Relaxed structures from a DFT study of a neutral Ge atom on Si's site in clean Si(001)-2×1, with its top layer of P

They can include metastable forms and reference structures, such as a clean host or a free molecule. Learned potentials proposed many of the starting structures, and made any amorphous part.

A slab (GeH32P16Si207), relaxed in r2SCAN+rVV10 with the first 64 atoms held:
256
Lattice="15.3748 0 0 0 15.3748 0 0 0 32.5" pbc="T T F"
H 1.133 1.922 6
H 2.711 1.922 6
H 4.977 1.922 6
H 6.554 1.922 6
H 8.82 1.922 6
H 10.398 1.922 6
H 12.664 1.922 6
H 14.242 1.922 6
H 1.133 5.766 6
H 2.711 5.766 6
H 4.977 5.766 6
H 6.554 5.766 6
H 8.82 5.766 6
H 10.398 5.766 6
H 12.664 5.766 6
H 14.242 5.766 6
H 1.133 9.609 6
H 2.711 9.609 6
H 4.977 9.609 6
H 6.554 9.609 6
H 8.82 9.609 6
H 10.398 9.609 6
H 12.664 9.609 6
H 14.242 9.609 6
H 1.133 13.453 6
H 2.711 13.453 6
H 4.977 13.453 6
H 6.554 13.453 6
H 8.82 13.453 6
H 10.398 13.453 6
H 12.664 13.453 6
H 14.242 13.453 6
Si 0 1.922 6.968
Si 3.844 1.922 6.968
Si 7.687 1.922 6.968
Si 11.531 1.922 6.968
Si 0 5.766 6.968
Si 3.844 5.766 6.968
Si 7.687 5.766 6.968
Si 11.531 5.766 6.968
Si 0 9.609 6.968
Si 3.844 9.609 6.968
Si 7.687 9.609 6.968
Si 11.531 9.609 6.968
Si 0 13.453 6.968
Si 3.844 13.453 6.968
Si 7.687 13.453 6.968
Si 11.531 13.453 6.968
Si 0 0 8.327
Si 3.844 0 8.327
Si 7.687 0 8.327
Si 11.531 0 8.327
Si 0 3.844 8.327
Si 3.844 3.844 8.327
Si 7.687 3.844 8.327
Si 11.531 3.844 8.327
Si 0 7.687 8.327
Si 3.844 7.687 8.327
Si 7.687 7.687 8.327
Si 11.531 7.687 8.327
Si 0 11.531 8.327
Si 3.844 11.531 8.327
Si 7.687 11.531 8.327
Si 11.531 11.531 8.327
Si 1.922 0 9.679
Si 5.766 0 9.689
Si 9.609 0 9.679
Si 13.453 0 9.689
Si 1.922 3.844 9.679
Si 5.766 3.844 9.689
Si 9.609 3.844 9.679
Si 13.453 3.844 9.689
Si 1.922 7.687 9.679
Si 5.766 7.687 9.689
Si 9.609 7.687 9.679
Si 13.453 7.687 9.689
Si 1.922 11.531 9.679
Si 5.766 11.531 9.689
Si 9.609 11.531 9.679
Si 13.453 11.531 9.689
Si 1.922 1.922 11.033
Si 9.609 1.922 11.033
Si 1.922 5.766 11.033
Si 9.609 5.766 11.033
Si 1.922 9.609 11.033
Si 9.609 9.609 11.033
Si 1.922 13.453 11.033
Si 9.609 13.453 11.033
Si 5.766 1.922 11.052
Si 13.453 1.922 11.052
Si 5.766 5.766 11.052
Si 13.453 5.766 11.052
Si 5.766 9.609 11.052
Si 13.453 9.609 11.052
Si 5.766 13.453 11.052
Si 13.452 13.453 11.052
Si 0.011 1.922 12.401
Si 3.833 1.922 12.401
Si 7.699 1.922 12.402
Si 11.52 1.922 12.401
Si 0.011 5.766 12.401
Si 3.833 5.766 12.401
Si 7.699 5.766 12.401
Si 11.519 5.766 12.401
Si 0.011 9.609 12.401
Si 3.833 9.609 12.401
Si 7.699 9.609 12.402
Si 11.519 9.609 12.401
Si 0.011 13.453 12.4
Si 3.833 13.453 12.401
Si 7.699 13.453 12.401
Si 11.519 13.453 12.401
Si 0.017 0 13.759
Si 3.827 0 13.76
Si 7.705 0 13.76
Si 11.513 0 13.76
Si 0.017 3.844 13.76
Si 3.827 3.844 13.761
Si 7.705 3.844 13.761
Si 11.513 3.844 13.761
Si 0.017 7.687 13.76
Si 3.826 7.687 13.76
Si 7.705 7.687 13.761
Si 11.513 7.687 13.761
Si 0.017 11.532 13.759
Si 3.827 11.531 13.76
Si 7.705 11.531 13.76
Si 11.513 11.531 13.76
Si 5.766 0 15.083
Si 13.453 0 15.081
Si 5.766 3.844 15.083
Si 13.453 3.844 15.082
Si 5.766 7.687 15.083
Si 13.453 7.687 15.082
Si 5.766 11.531 15.083
Si 13.453 11.531 15.081
Si 1.922 -0.001 15.154
Si 9.609 0 15.156
Si 1.922 3.844 15.156
Si 9.609 3.844 15.157
Si 1.922 7.687 15.156
Si 9.609 7.687 15.157
Si 1.922 11.532 15.154
Si 9.609 11.531 15.157
Si 5.766 1.922 16.427
Si 13.453 1.922 16.425
Si 5.766 5.766 16.428
Si 13.452 5.766 16.427
Si 5.766 9.609 16.427
Si 13.453 9.609 16.425
Si 5.766 13.453 16.427
Si 13.454 13.453 16.425
Si 1.92 1.921 16.528
Si 9.609 1.922 16.531
Si 1.922 5.766 16.531
Si 9.609 5.766 16.532
Si 1.92 9.61 16.528
Si 9.609 9.609 16.531
Si 1.924 13.453 16.53
Si 9.609 13.453 16.53
Si 3.897 1.919 17.834
Si 7.633 1.923 17.84
Si 11.587 1.922 17.836
Si 15.319 1.921 17.836
Si 3.899 5.765 17.838
Si 7.632 5.766 17.839
Si 11.585 5.765 17.839
Si 15.32 5.766 17.837
Si 3.897 9.612 17.834
Si 7.633 9.608 17.84
Si 11.586 9.609 17.836
Si 15.319 9.61 17.836
Si 3.9 13.453 17.838
Si 7.633 13.453 17.838
Si 11.587 13.453 17.835
Si 15.322 13.453 17.835
Si 3.925 0 19.197
Si 7.609 0 19.198
Si 11.612 0 19.194
Si 15.298 -0.001 19.194
Si 3.918 3.839 19.193
Si 7.608 3.845 19.201
Si 11.609 3.842 19.198
Si 15.293 3.843 19.195
Si 3.918 7.692 19.193
Si 7.608 7.686 19.201
Si 11.609 7.689 19.197
Si 15.293 7.688 19.196
Si 3.925 11.531 19.198
Si 7.609 11.531 19.198
Si 11.612 11.531 19.195
Si 15.298 11.532 19.194
Si 1.923 0 20.392
Si 9.612 0.001 20.391
Si 1.919 3.842 20.392
Si 9.609 3.841 20.398
Si 1.919 7.689 20.392
Si 9.61 7.69 20.398
Si 1.923 11.531 20.392
Si 9.611 11.53 20.391
Si 5.767 0.001 20.715
Si 13.455 -0.001 20.708
Si 5.758 3.836 20.709
Si 13.452 3.843 20.713
Si 5.758 7.695 20.709
Si 13.452 7.688 20.713
Si 5.768 11.53 20.715
Si 13.456 11.532 20.708
Si 1.924 1.921 21.678
Si 9.612 1.918 21.682
Si 1.909 5.766 21.674
Si 9.634 5.766 21.678
Si 1.924 9.61 21.678
Si 9.612 9.613 21.682
Si 1.925 13.453 21.678
Si 9.614 13.453 21.674
Si 5.773 1.92 22.141
Si 13.457 1.918 22.128
Si 5.713 5.765 22.109
Si 13.452 5.766 22.134
Si 5.773 9.611 22.141
Si 13.457 9.613 22.128
Si 5.769 13.453 22.133
Si 13.456 13.453 22.129
Si 0.221 1.919 23.243
Si 3.624 1.922 23.245
Si 11.319 1.915 23.243
Si 0.214 5.766 23.246
Si 3.6 5.765 23.246
Si 0.221 9.611 23.243
Si 3.624 9.61 23.245
Si 11.319 9.617 23.243
Si 0.223 13.454 23.243
Si 3.626 13.452 23.245
Si 7.914 13.454 23.243
Si 11.315 13.452 23.241
Si 7.919 1.908 23.259
Ge 7.877 5.766 23.255
Si 11.318 5.765 23.255
Si 7.919 9.622 23.259
P 0.773 -0.001 24.518
P 3.071 0 24.518
P 0.767 3.842 24.517
P 3.065 3.843 24.519
P 10.776 3.828 24.52
P 0.766 7.689 24.518
P 3.063 7.688 24.519
P 10.775 7.704 24.521
P 0.774 11.532 24.518
P 3.072 11.531 24.518
P 8.468 11.544 24.521
P 10.768 11.537 24.519
P 8.466 15.362 24.521
P 10.766 15.369 24.519
P 8.486 3.792 24.572
P 8.485 7.74 24.572

A slab (GeH32P16Si207), relaxed in r2SCAN+rVV10 with the first 64 atoms held:
256
Lattice="15.3748 0 0 0 15.3748 0 0 0 32.5" pbc="T T F"
H 1.133 1.922 6
H 2.711 1.922 6
H 4.977 1.922 6
H 6.554 1.922 6
H 8.82 1.922 6
H 10.398 1.922 6
H 12.664 1.922 6
H 14.242 1.922 6
H 1.133 5.766 6
H 2.711 5.766 6
H 4.977 5.766 6
H 6.554 5.766 6
H 8.82 5.766 6
H 10.398 5.766 6
H 12.664 5.766 6
H 14.242 5.766 6
H 1.133 9.609 6
H 2.711 9.609 6
H 4.977 9.609 6
H 6.554 9.609 6
H 8.82 9.609 6
H 10.398 9.609 6
H 12.664 9.609 6
H 14.242 9.609 6
H 1.133 13.453 6
H 2.711 13.453 6
H 4.977 13.453 6
H 6.554 13.453 6
H 8.82 13.453 6
H 10.398 13.453 6
H 12.664 13.453 6
H 14.242 13.453 6
Si 0 1.922 6.968
Si 3.844 1.922 6.968
Si 7.687 1.922 6.968
Si 11.531 1.922 6.968
Si 0 5.766 6.968
Si 3.844 5.766 6.968
Si 7.687 5.766 6.968
Si 11.531 5.766 6.968
Si 0 9.609 6.968
Si 3.844 9.609 6.968
Si 7.687 9.609 6.968
Si 11.531 9.609 6.968
Si 0 13.453 6.968
Si 3.844 13.453 6.968
Si 7.687 13.453 6.968
Si 11.531 13.453 6.968
Si 0 0 8.327
Si 3.844 0 8.327
Si 7.687 0 8.327
Si 11.531 0 8.327
Si 0 3.844 8.327
Si 3.844 3.844 8.327
Si 7.687 3.844 8.327
Si 11.531 3.844 8.327
Si 0 7.687 8.327
Si 3.844 7.687 8.327
Si 7.687 7.687 8.327
Si 11.531 7.687 8.327
Si 0 11.531 8.327
Si 3.844 11.531 8.327
Si 7.687 11.531 8.327
Si 11.531 11.531 8.327
Si 1.922 0 9.679
Si 5.766 0 9.689
Si 9.609 0 9.679
Si 13.453 0 9.689
Si 1.922 3.844 9.679
Si 5.766 3.844 9.689
Si 9.609 3.844 9.679
Si 13.453 3.844 9.689
Si 1.922 7.687 9.679
Si 5.766 7.687 9.689
Si 9.609 7.687 9.679
Si 13.453 7.687 9.689
Si 1.922 11.531 9.679
Si 5.766 11.531 9.689
Si 9.609 11.531 9.679
Si 13.453 11.531 9.689
Si 1.922 1.922 11.033
Si 9.609 1.922 11.033
Si 1.922 5.766 11.033
Si 9.609 5.766 11.033
Si 1.922 9.609 11.033
Si 9.609 9.609 11.033
Si 1.922 13.453 11.033
Si 9.609 13.453 11.033
Si 5.766 1.922 11.052
Si 13.453 1.922 11.052
Si 5.766 5.766 11.052
Si 13.453 5.766 11.052
Si 5.766 9.609 11.052
Si 13.453 9.609 11.052
Si 5.766 13.453 11.052
Si 13.453 13.453 11.051
Si 0.011 1.922 12.401
Si 3.832 1.922 12.401
Si 7.699 1.922 12.401
Si 11.52 1.922 12.401
Si 0.011 5.766 12.401
Si 3.832 5.766 12.402
Si 7.699 5.766 12.402
Si 11.52 5.766 12.401
Si 0.011 9.609 12.401
Si 3.832 9.609 12.401
Si 7.699 9.609 12.401
Si 11.52 9.609 12.401
Si 0.011 13.453 12.4
Si 3.833 13.453 12.401
Si 7.698 13.453 12.401
Si 11.52 13.453 12.4
Si 0.017 -0.001 13.76
Si 3.826 0 13.76
Si 7.705 0 13.76
Si 11.514 0 13.76
Si 0.018 3.844 13.761
Si 3.826 3.844 13.761
Si 7.705 3.844 13.761
Si 11.514 3.844 13.761
Si 0.018 7.687 13.761
Si 3.826 7.687 13.761
Si 7.705 7.687 13.761
Si 11.514 7.687 13.761
Si 0.017 11.532 13.76
Si 3.827 11.531 13.76
Si 7.705 11.531 13.76
Si 11.514 11.532 13.76
Si 5.765 0 15.083
Si 13.453 0 15.083
Si 5.766 3.844 15.083
Si 13.453 3.844 15.083
Si 5.765 7.687 15.083
Si 13.453 7.687 15.083
Si 5.766 11.531 15.083
Si 13.453 11.531 15.083
Si 1.921 -0.001 15.155
Si 9.61 -0.001 15.155
Si 1.922 3.844 15.156
Si 9.609 3.844 15.156
Si 1.922 7.687 15.156
Si 9.609 7.687 15.156
Si 1.921 11.532 15.155
Si 9.61 11.532 15.155
Si 5.766 1.922 16.427
Si 13.453 1.922 16.427
Si 5.766 5.766 16.427
Si 13.453 5.766 16.427
Si 5.766 9.609 16.427
Si 13.453 9.609 16.427
Si 5.766 13.453 16.428
Si 13.453 13.453 16.427
Si 1.921 1.92 16.528
Si 9.61 1.92 16.528
Si 1.922 5.766 16.531
Si 9.609 5.766 16.531
Si 1.921 9.611 16.528
Si 9.61 9.611 16.528
Si 1.922 13.453 16.53
Si 9.609 13.453 16.53
Si 3.896 1.92 17.835
Si 7.635 1.92 17.835
Si 11.586 1.922 17.837
Si 15.32 1.922 17.837
Si 3.899 5.765 17.839
Si 7.632 5.766 17.839
Si 11.586 5.765 17.837
Si 15.32 5.766 17.837
Si 3.896 9.611 17.835
Si 7.635 9.611 17.835
Si 11.586 9.609 17.837
Si 15.32 9.609 17.837
Si 3.898 13.453 17.839
Si 7.633 13.453 17.839
Si 11.585 13.453 17.837
Si 15.32 13.453 17.837
Si 3.923 0 19.198
Si 7.608 0 19.198
Si 11.61 0 19.196
Si 15.296 0 19.196
Si 3.92 3.84 19.195
Si 7.611 3.84 19.194
Si 11.609 3.843 19.197
Si 15.296 3.843 19.196
Si 3.92 7.691 19.195
Si 7.611 7.691 19.195
Si 11.609 7.688 19.196
Si 15.296 7.688 19.197
Si 3.923 11.531 19.199
Si 7.608 11.531 19.198
Si 11.609 11.531 19.196
Si 15.296 11.531 19.196
Si 1.922 0 20.394
Si 9.61 0 20.394
Si 1.921 3.844 20.396
Si 9.61 3.844 20.396
Si 1.921 7.687 20.396
Si 9.61 7.687 20.396
Si 1.921 11.531 20.394
Si 9.609 11.531 20.394
Si 13.453 -0.001 20.71
Si 5.766 3.818 20.699
Si 13.453 3.843 20.711
Si 5.765 7.713 20.699
Si 13.453 7.688 20.711
Si 5.766 11.534 20.715
Si 13.453 11.532 20.71
Si 5.765 15.372 20.715
Si 1.92 1.922 21.68
Si 9.611 1.922 21.68
Si 1.911 5.766 21.682
Si 9.62 5.766 21.682
Si 1.92 9.609 21.68
Si 9.611 9.609 21.68
Si 1.921 13.453 21.679
Si 9.61 13.453 21.679
Si 5.766 1.916 22.136
Si 13.453 1.92 22.129
Si 13.453 5.766 22.128
Si 5.766 9.615 22.136
Si 13.453 9.611 22.129
Si 5.766 13.453 22.134
Si 13.453 13.453 22.131
Ge 5.766 5.766 22.152
Si 0.217 1.92 23.245
Si 3.62 1.924 23.249
Si 7.912 1.923 23.249
Si 11.314 1.921 23.245
Si 0.211 5.766 23.245
Si 11.321 5.765 23.245
Si 0.217 9.611 23.245
Si 3.62 9.608 23.249
Si 7.912 9.607 23.249
Si 11.314 9.611 23.245
Si 0.22 13.454 23.245
Si 3.622 13.452 23.246
Si 7.909 13.453 23.246
Si 11.312 13.452 23.244
Si 3.588 5.765 23.272
Si 7.943 5.766 23.272
P 0.77 -0.001 24.519
P 3.068 0 24.52
P 8.462 0 24.52
P 10.76 -0.001 24.519
P 0.756 3.841 24.522
P 3.053 3.838 24.534
P 8.479 3.838 24.534
P 10.776 3.841 24.522
P 0.755 7.69 24.522
P 3.052 7.693 24.534
P 8.478 7.693 24.534
P 10.775 7.69 24.522
P 0.771 11.532 24.519
P 3.069 11.531 24.52
P 8.463 11.531 24.52
P 10.762 11.532 24.519

A slab (GeH32P16Si207), relaxed in r2SCAN+rVV10 with the first 64 atoms held:
256
Lattice="15.3748 0 0 0 15.3748 0 0 0 32.5" pbc="T T F"
H 1.133 1.922 6
H 2.711 1.922 6
H 4.977 1.922 6
H 6.554 1.922 6
H 8.82 1.922 6
H 10.398 1.922 6
H 12.664 1.922 6
H 14.242 1.922 6
H 1.133 5.766 6
H 2.711 5.766 6
H 4.977 5.766 6
H 6.554 5.766 6
H 8.82 5.766 6
H 10.398 5.766 6
H 12.664 5.766 6
H 14.242 5.766 6
H 1.133 9.609 6
H 2.711 9.609 6
H 4.977 9.609 6
H 6.554 9.609 6
H 8.82 9.609 6
H 10.398 9.609 6
H 12.664 9.609 6
H 14.242 9.609 6
H 1.133 13.453 6
H 2.711 13.453 6
H 4.977 13.453 6
H 6.554 13.453 6
H 8.82 13.453 6
H 10.398 13.453 6
H 12.664 13.453 6
H 14.242 13.453 6
Si 0 1.922 6.968
Si 3.844 1.922 6.968
Si 7.687 1.922 6.968
Si 11.531 1.922 6.968
Si 0 5.766 6.968
Si 3.844 5.766 6.968
Si 7.687 5.766 6.968
Si 11.531 5.766 6.968
Si 0 9.609 6.968
Si 3.844 9.609 6.968
Si 7.687 9.609 6.968
Si 11.531 9.609 6.968
Si 0 13.453 6.968
Si 3.844 13.453 6.968
Si 7.687 13.453 6.968
Si 11.531 13.453 6.968
Si 0 0 8.327
Si 3.844 0 8.327
Si 7.687 0 8.327
Si 11.531 0 8.327
Si 0 3.844 8.327
Si 3.844 3.844 8.327
Si 7.687 3.844 8.327
Si 11.531 3.844 8.327
Si 0 7.687 8.327
Si 3.844 7.687 8.327
Si 7.687 7.687 8.327
Si 11.531 7.687 8.327
Si 0 11.531 8.327
Si 3.844 11.531 8.327
Si 7.687 11.531 8.327
Si 11.531 11.531 8.327
Si 1.922 0 9.679
Si 5.766 0 9.69
Si 9.609 0 9.679
Si 13.453 0 9.69
Si 1.922 3.844 9.679
Si 5.766 3.844 9.69
Si 9.609 3.844 9.679
Si 13.453 3.844 9.69
Si 1.922 7.687 9.679
Si 5.766 7.687 9.69
Si 9.609 7.687 9.679
Si 13.453 7.687 9.69
Si 1.922 11.531 9.679
Si 5.766 11.531 9.69
Si 9.609 11.531 9.679
Si 13.453 11.531 9.69
Si 1.922 1.922 11.033
Si 9.609 1.922 11.033
Si 1.922 5.766 11.033
Si 9.609 5.766 11.033
Si 1.922 9.609 11.033
Si 9.609 9.609 11.033
Si 1.922 13.453 11.031
Si 9.609 13.453 11.033
Si 5.765 1.922 11.052
Si 13.453 1.922 11.052
Si 5.765 5.766 11.052
Si 13.453 5.766 11.052
Si 5.765 9.609 11.052
Si 13.453 9.609 11.052
Si 5.765 13.453 11.052
Si 13.453 13.453 11.052
Si 0.012 1.922 12.402
Si 3.832 1.922 12.402
Si 7.699 1.922 12.401
Si 11.52 1.922 12.401
Si 0.012 5.766 12.401
Si 3.832 5.766 12.401
Si 7.699 5.766 12.402
Si 11.52 5.766 12.402
Si 0.012 9.609 12.402
Si 3.832 9.609 12.402
Si 7.699 9.609 12.401
Si 11.52 9.609 12.401
Si 0.013 13.453 12.4
Si 3.831 13.453 12.4
Si 7.699 13.453 12.401
Si 11.52 13.453 12.401
Si 0.019 -0.001 13.76
Si 3.825 -0.001 13.759
Si 7.705 0 13.76
Si 11.514 0 13.76
Si 0.018 3.844 13.761
Si 3.826 3.844 13.761
Si 7.705 3.844 13.761
Si 11.514 3.844 13.761
Si 0.018 7.687 13.761
Si 3.826 7.687 13.761
Si 7.705 7.687 13.761
Si 11.514 7.688 13.761
Si 0.019 11.532 13.759
Si 3.825 11.532 13.76
Si 7.705 11.531 13.76
Si 11.514 11.532 13.76
Si 5.765 3.844 15.083
Si 13.453 3.844 15.083
Si 5.765 7.687 15.083
Si 13.453 7.687 15.083
Si 5.764 11.533 15.081
Si 13.454 11.533 15.081
Si 5.764 15.373 15.081
Si 13.454 15.373 15.081
Si 1.922 0 15.157
Si 9.609 0 15.156
Si 1.922 3.844 15.157
Si 9.609 3.843 15.156
Si 1.922 7.687 15.157
Si 9.609 7.688 15.156
Si 1.922 11.531 15.157
Si 9.609 11.532 15.156
Si 5.763 1.92 16.423
Si 13.455 1.92 16.423
Si 5.766 5.766 16.428
Si 13.453 5.766 16.428
Si 5.763 9.612 16.424
Si 13.455 9.612 16.424
Si 5.765 13.453 16.427
Si 13.453 13.453 16.427
Si 1.922 1.922 16.532
Si 9.609 1.921 16.53
Si 1.922 5.766 16.532
Si 9.609 5.766 16.53
Si 1.922 9.609 16.532
Si 9.609 9.61 16.53
Si 1.922 13.453 16.532
Si 9.609 13.453 16.531
Si 3.899 1.922 17.838
Si 7.629 1.918 17.833
Si 11.589 1.918 17.833
Si 15.319 1.922 17.838
Si 3.899 5.765 17.839
Si 7.633 5.766 17.838
Si 11.585 5.765 17.838
Si 15.319 5.766 17.839
Si 3.899 9.609 17.838
Si 7.629 9.613 17.833
Si 11.589 9.613 17.833
Si 15.319 9.609 17.838
Si 3.899 13.453 17.838
Si 7.632 13.453 17.838
Si 11.586 13.453 17.838
Si 15.32 13.453 17.838
Si 3.923 0 19.198
Si 7.608 0 19.198
Si 11.61 0 19.198
Si 15.295 0 19.198
Si 3.924 3.844 19.199
Si 7.604 3.838 19.191
Si 11.615 3.839 19.191
Si 15.294 3.844 19.199
Si 3.924 7.687 19.199
Si 7.604 7.693 19.191
Si 11.615 7.693 19.191
Si 15.294 7.687 19.199
Si 3.923 11.531 19.198
Si 7.608 11.531 19.198
Si 11.61 11.531 19.198
Si 15.295 11.531 19.198
Si 1.922 0 20.394
Si 1.922 3.843 20.393
Si 9.609 3.813 20.371
Si 1.922 7.688 20.393
Si 9.609 7.718 20.371
Si 1.922 11.531 20.394
Si 9.609 11.534 20.395
Si 9.609 15.372 20.395
Si 5.766 0 20.714
Si 13.452 0 20.714
Si 5.768 3.844 20.716
Si 13.451 3.844 20.716
Si 5.767 7.687 20.716
Si 13.451 7.687 20.716
Si 5.766 11.531 20.714
Si 13.453 11.531 20.714
Si 1.922 1.922 21.679
Si 9.609 1.916 21.683
Si 1.922 5.766 21.678
Ge 9.609 5.766 21.666
Si 1.922 9.609 21.679
Si 9.609 9.615 21.683
Si 1.922 13.453 21.679
Si 9.609 13.453 21.68
Si 5.766 1.921 22.135
Si 13.452 1.921 22.135
Si 5.765 5.765 22.138
Si 13.453 5.766 22.138
Si 5.766 9.61 22.135
Si 13.452 9.61 22.135
Si 5.766 13.453 22.133
Si 13.453 13.453 22.133
Si 0.221 1.921 23.246
Si 3.623 1.922 23.246
Si 0.222 5.766 23.245
Si 3.621 5.765 23.245
Si 0.221 9.609 23.246
Si 3.623 9.61 23.246
Si 0.221 13.454 23.245
Si 3.623 13.452 23.245
Si 7.908 13.454 23.247
Si 11.31 13.452 23.247
Si 7.907 1.923 23.251
Si 11.311 1.923 23.25
Si 7.895 5.766 23.273
Si 11.324 5.765 23.273
Si 7.907 9.608 23.251
Si 11.311 9.609 23.25
P 0.772 0 24.519
P 3.07 0 24.519
P 8.459 -0.001 24.522
P 10.758 -0.001 24.522
P 0.774 3.844 24.519
P 3.071 3.844 24.519
P 8.459 3.839 24.535
P 10.761 3.839 24.535
P 0.772 7.687 24.519
P 3.07 7.687 24.519
P 8.458 7.692 24.535
P 10.759 7.692 24.535
P 0.773 11.531 24.519
P 3.071 11.531 24.519
P 8.461 11.532 24.522
P 10.759 11.532 24.522
